Relaxed surfaces of Sc3IrC4 (C2/m)

Miller indices refer to the conventional cell with roughly a = 5.6 Å, b = 12.2 Å, c = 5.6 Å, beta = 105.3°. A slab's termination, or an adsorbate's site, needn't be the most stable one. Unless it was free, the lattice is the bulk crystal's, which may come from another functional.

A (010) slab (16 C, 4 Ir and 12 Sc atoms), relaxed in RPBE:
32
Lattice="5.6557 0 0 -1.4278 5.4733 0 0 0 25.7989" pbc="T T F"
Sc 2.828 0 7.568
Sc -0.714 2.737 7.595
C 5.097 0.439 8.159
C 2.682 2.308 8.158
C 1.546 3.165 8.158
C -0.869 5.034 8.159
Ir 3.788 1.243 9.812
Sc 0.973 1.433 9.809
Sc 3.255 4.04 9.809
Ir 0.44 4.231 9.812
C 5.091 0.454 11.393
C 2.697 2.303 11.384
C 1.531 3.17 11.384
C -0.863 5.019 11.393
Sc 2.828 0 12.174
Sc -0.714 2.737 12.154
Sc 0 0 13.645
Sc 2.114 2.737 13.625
C 2.244 0.434 14.415
C -0.149 2.282 14.406
C 4.377 3.191 14.406
C 1.983 5.04 14.415
Sc 3.969 1.304 15.99
Ir 1.154 1.494 15.987
Ir 3.074 3.979 15.987
Sc 0.259 4.17 15.99
C 2.26 0.429 17.641
C -0.155 2.298 17.64
C 4.383 3.176 17.64
C 1.968 5.045 17.641
Sc 0 0 18.204
Sc 2.114 2.737 18.231

A (010) slab with H added as an adsorbate (32 C, 1 H, 8 Ir and 24 Sc atoms), relaxed in RPBE with the first 32 atoms held:
65
Lattice="4.2279 5.4733 0 -7.0836 5.4733 0 0 0 25.7989" pbc="T T F"
Sc -0.714 2.737 6.345
Sc -4.256 5.473 6.318
Sc 1.4 5.473 6.318
Sc -2.142 8.21 6.345
C -0.559 0.439 6.909
C -2.974 2.308 6.908
C 1.546 3.165 6.908
C -0.869 5.034 6.909
C -1.987 5.912 6.909
C -4.401 7.781 6.908
C 0.118 8.639 6.908
C -2.296 10.508 6.909
Sc 0.973 1.433 8.559
Sc -2.401 4.04 8.559
Ir -5.216 4.231 8.562
Ir 0.44 4.231 8.562
Ir -3.295 6.716 8.562
Ir 2.36 6.716 8.562
Sc -0.455 6.906 8.559
Sc -3.829 9.514 8.559
C -0.565 0.454 10.143
C -2.958 2.303 10.134
C 1.531 3.17 10.134
C -0.863 5.019 10.143
C -1.993 5.928 10.143
C -4.386 7.776 10.134
C 0.103 8.644 10.134
C -2.291 10.492 10.143
Sc -0.714 2.737 10.904
Sc -4.256 5.473 10.924
Sc 1.4 5.473 10.924
Sc -2.142 8.21 10.904
Sc 0.004 0.006 12.402
Sc -3.54 2.739 12.369
Sc 2.108 2.728 12.382
Sc -1.428 5.473 12.391
C -2.706 8.657 13.146
C -0.144 2.284 13.166
C -1.279 3.192 13.159
C -3.672 5.038 13.167
C 1.977 5.038 13.154
C -4.839 5.912 13.174
C 0.82 5.909 13.16
C -1.576 7.759 13.151
Sc -1.67 1.308 14.745
Ir -2.585 3.975 14.739
Ir 3.077 3.984 14.712
Sc -5.396 4.186 14.744
Sc 0.252 4.151 14.734
Sc -3.131 6.765 14.733
Ir -0.27 6.971 14.72
Ir 1.15 1.488 14.78
C 1.951 5.028 16.256
C 0.837 5.892 16.341
C -1.593 7.773 16.339
C -2.711 8.628 16.254
C -0.13 2.285 16.402
C -1.249 3.156 16.419
C -3.713 5.062 16.419
C -4.842 5.922 16.402
Sc -1.434 5.465 16.949
Sc -3.534 2.747 16.979
Sc 2.197 2.844 17.133
Sc 4.154 5.377 17.111
H -3.888 9.604 18.539

A (010) slab with H added as an adsorbate (32 C, 1 H, 8 Ir and 24 Sc atoms), relaxed in RPBE with the first 32 atoms held:
65
Lattice="4.2279 5.4733 0 -7.0836 5.4733 0 0 0 25.7989" pbc="T T F"
Sc -0.714 2.737 6.345
Sc -4.256 5.473 6.318
Sc 1.4 5.473 6.318
Sc -2.142 8.21 6.345
C -0.559 0.439 6.909
C -2.974 2.308 6.908
C 1.546 3.165 6.908
C -0.869 5.034 6.909
C -1.987 5.912 6.909
C -4.401 7.781 6.908
C 0.118 8.639 6.908
C -2.296 10.508 6.909
Sc 0.973 1.433 8.559
Sc -2.401 4.04 8.559
Ir -5.216 4.231 8.562
Ir 0.44 4.231 8.562
Ir -3.295 6.716 8.562
Ir 2.36 6.716 8.562
Sc -0.455 6.906 8.559
Sc -3.829 9.514 8.559
C -0.565 0.454 10.143
C -2.958 2.303 10.134
C 1.531 3.17 10.134
C -0.863 5.019 10.143
C -1.993 5.928 10.143
C -4.386 7.776 10.134
C 0.103 8.644 10.134
C -2.291 10.492 10.143
Sc -0.714 2.737 10.904
Sc -4.256 5.473 10.924
Sc 1.4 5.473 10.924
Sc -2.142 8.21 10.904
Sc -3.54 2.743 12.372
Sc -1.433 5.472 12.394
Sc -4.967 8.21 12.371
Sc -2.853 10.943 12.393
C -0.146 2.3 13.165
C -1.292 3.191 13.173
C -3.67 5.044 13.178
C 1.987 5.039 13.159
C -4.841 5.901 13.168
C 0.818 5.905 13.156
C -1.576 7.754 13.152
C -2.706 8.659 13.158
Ir 1.152 1.492 14.727
Sc 0.273 4.165 14.727
Sc 2.546 6.769 14.734
Ir -0.266 6.97 14.713
Ir -4.005 9.444 14.727
Ir -2.58 3.986 14.771
Sc -3.1 6.793 14.755
Sc -1.178 9.633 14.76
C -3.718 5.069 16.323
C -4.884 5.941 16.336
C -0.175 2.306 16.406
C -1.291 3.186 16.378
C 1.998 5.028 16.364
C 0.842 5.872 16.37
C -1.584 7.768 16.407
C -2.7 8.66 16.401
Sc -1.322 5.501 16.922
Sc 2.103 2.754 16.976
Sc 4.212 5.479 16.957
Sc 0.682 8.071 16.966
H -3.409 4.79 17.412

A (010) slab with H added as an adsorbate (32 C, 1 H, 8 Ir and 24 Sc atoms), relaxed in RPBE with the first 32 atoms held:
65
Lattice="4.2279 5.4733 0 -7.0836 5.4733 0 0 0 25.7989" pbc="T T F"
Sc -0.714 2.737 6.345
Sc -4.256 5.473 6.318
Sc 1.4 5.473 6.318
Sc -2.142 8.21 6.345
C -0.559 0.439 6.909
C -2.974 2.308 6.908
C 1.546 3.165 6.908
C -0.869 5.034 6.909
C -1.987 5.912 6.909
C -4.401 7.781 6.908
C 0.118 8.639 6.908
C -2.296 10.508 6.909
Sc 0.973 1.433 8.559
Sc -2.401 4.04 8.559
Ir -5.216 4.231 8.562
Ir 0.44 4.231 8.562
Ir -3.295 6.716 8.562
Ir 2.36 6.716 8.562
Sc -0.455 6.906 8.559
Sc -3.829 9.514 8.559
C -0.565 0.454 10.143
C -2.958 2.303 10.134
C 1.531 3.17 10.134
C -0.863 5.019 10.143
C -1.993 5.928 10.143
C -4.386 7.776 10.134
C 0.103 8.644 10.134
C -2.291 10.492 10.143
Sc -0.714 2.737 10.904
Sc -4.256 5.473 10.924
Sc 1.4 5.473 10.924
Sc -2.142 8.21 10.904
Sc 0 0 12.396
Sc -3.542 2.737 12.383
Sc 2.114 2.737 12.374
Sc -1.428 5.474 12.399
C -0.146 2.287 13.156
C -1.279 3.186 13.156
C -3.676 5.038 13.164
C 1.98 5.036 13.165
C -4.834 5.911 13.164
C 0.821 5.909 13.165
C -1.575 7.761 13.157
C -2.708 8.66 13.156
Sc -1.688 1.305 14.734
Ir 1.159 1.5 14.734
Ir -2.577 3.987 14.736
Ir 3.07 3.975 14.735
Sc -5.396 4.169 14.734
Ir -0.279 6.96 14.739
Sc 0.248 4.179 14.761
Sc -3.103 6.77 14.761
C -0.163 2.31 16.38
C -1.3 3.156 16.359
C -3.701 5.013 16.36
C 1.953 5.051 16.383
C -4.81 5.897 16.381
C 0.847 5.937 16.363
C -1.554 7.793 16.362
C -2.691 8.637 16.382
Sc 0 0 16.969
Sc -3.539 2.74 17.034
Sc 2.114 2.737 17.002
Sc -1.428 5.473 17.175
H -1.455 5.441 19.078

A (010) slab with N added as an adsorbate (32 C, 8 Ir, 1 N and 24 Sc atoms), relaxed in RPBE with the first 32 atoms held:
65
Lattice="4.2279 5.4733 0 -7.0836 5.4733 0 0 0 25.7989" pbc="T T F"
Sc -0.714 2.737 6.345
Sc -4.256 5.473 6.318
Sc 1.4 5.473 6.318
Sc -2.142 8.21 6.345
C -0.559 0.439 6.909
C -2.974 2.308 6.908
C 1.546 3.165 6.908
C -0.869 5.034 6.909
C -1.987 5.912 6.909
C -4.401 7.781 6.908
C 0.118 8.639 6.908
C -2.296 10.508 6.909
Sc 0.973 1.433 8.559
Sc -2.401 4.04 8.559
Ir -5.216 4.231 8.562
Ir 0.44 4.231 8.562
Ir -3.295 6.716 8.562
Ir 2.36 6.716 8.562
Sc -0.455 6.906 8.559
Sc -3.829 9.514 8.559
C -0.565 0.454 10.143
C -2.958 2.303 10.134
C 1.531 3.17 10.134
C -0.863 5.019 10.143
C -1.993 5.928 10.143
C -4.386 7.776 10.134
C 0.103 8.644 10.134
C -2.291 10.492 10.143
Sc -0.714 2.737 10.904
Sc -4.256 5.473 10.924
Sc 1.4 5.473 10.924
Sc -2.142 8.21 10.904
Sc -0.006 0.011 12.384
Sc 2.106 2.741 12.4
Sc -1.426 5.469 12.379
Sc 0.686 8.206 12.389
C -2.726 8.576 13.112
C -0.152 2.313 13.174
C -1.311 3.175 13.165
C -3.698 5.033 13.166
C 1.96 5.038 13.194
C -4.845 5.925 13.162
C 0.824 5.942 13.171
C -1.538 7.762 13.162
Ir 0.941 1.272 14.742
Sc -5.26 4.068 14.735
Ir -2.426 4.234 14.734
Ir 3.273 4.243 14.706
Sc -3.305 6.923 14.728
Sc 0.408 4.061 14.771
Ir -0.498 6.747 14.771
Sc 2.352 6.907 14.761
C -2.778 8.711 16.285
C -0.183 2.335 16.395
C -1.325 3.205 16.38
C -3.776 5.071 16.399
C -4.891 5.948 16.368
C -1.667 7.844 16.417
C 0.628 6.049 16.485
Sc -3.602 2.84 16.966
Sc 2.097 2.751 17.034
Sc -1.58 5.512 17.001
Sc 4.14 5.463 17.035
C 1.486 5.331 17.211
N 2.22 4.761 18.072

A (010) slab (32 C, 8 Ir and 24 Sc atoms), relaxed in RPBE with the first 32 atoms held:
64
Lattice="4.2279 5.4733 0 -7.0836 5.4733 0 0 0 25.7989" pbc="T T F"
Sc -0.714 2.737 6.345
Sc -4.256 5.473 6.318
Sc 1.4 5.473 6.318
Sc -2.142 8.21 6.345
C -0.559 0.439 6.909
C -2.974 2.308 6.908
C 1.546 3.165 6.908
C -0.869 5.034 6.909
C -1.987 5.912 6.909
C -4.401 7.781 6.908
C 0.118 8.639 6.908
C -2.296 10.508 6.909
Sc 0.973 1.433 8.559
Sc -2.401 4.04 8.559
Ir -5.216 4.231 8.562
Ir 0.44 4.231 8.562
Ir -3.295 6.716 8.562
Ir 2.36 6.716 8.562
Sc -0.455 6.906 8.559
Sc -3.829 9.514 8.559
C -0.565 0.454 10.143
C -2.958 2.303 10.134
C 1.531 3.17 10.134
C -0.863 5.019 10.143
C -1.993 5.928 10.143
C -4.386 7.776 10.134
C 0.103 8.644 10.134
C -2.291 10.492 10.143
Sc -0.714 2.737 10.904
Sc -4.256 5.473 10.924
Sc 1.4 5.473 10.924
Sc -2.142 8.21 10.904
Sc -0.001 0.001 12.38
Sc -3.543 2.737 12.392
Sc 2.114 2.737 12.393
Sc -1.429 5.473 12.379
C -0.132 2.305 13.159
C -1.297 3.169 13.159
C -3.69 5.017 13.166
C 1.965 5.017 13.166
C -4.822 5.93 13.166
C 0.834 5.93 13.166
C -1.561 7.778 13.159
C -2.725 8.641 13.159
Ir 0.96 1.244 14.737
Sc -1.855 1.433 14.742
Sc -5.23 4.041 14.743
Sc 0.426 4.041 14.743
Ir -2.389 4.23 14.738
Ir 3.267 4.229 14.738
Ir -0.468 6.718 14.737
Sc -3.284 6.905 14.743
C -0.149 2.304 16.39
C -1.281 3.166 16.391
C -3.699 5.031 16.392
C 1.956 5.031 16.392
C -4.817 5.914 16.391
C 0.839 5.916 16.392
C -1.578 7.778 16.391
C -2.709 8.64 16.392
Sc -3.542 2.736 16.957
Sc 2.113 2.737 16.958
Sc -1.428 5.474 16.983
Sc 4.227 5.472 16.983
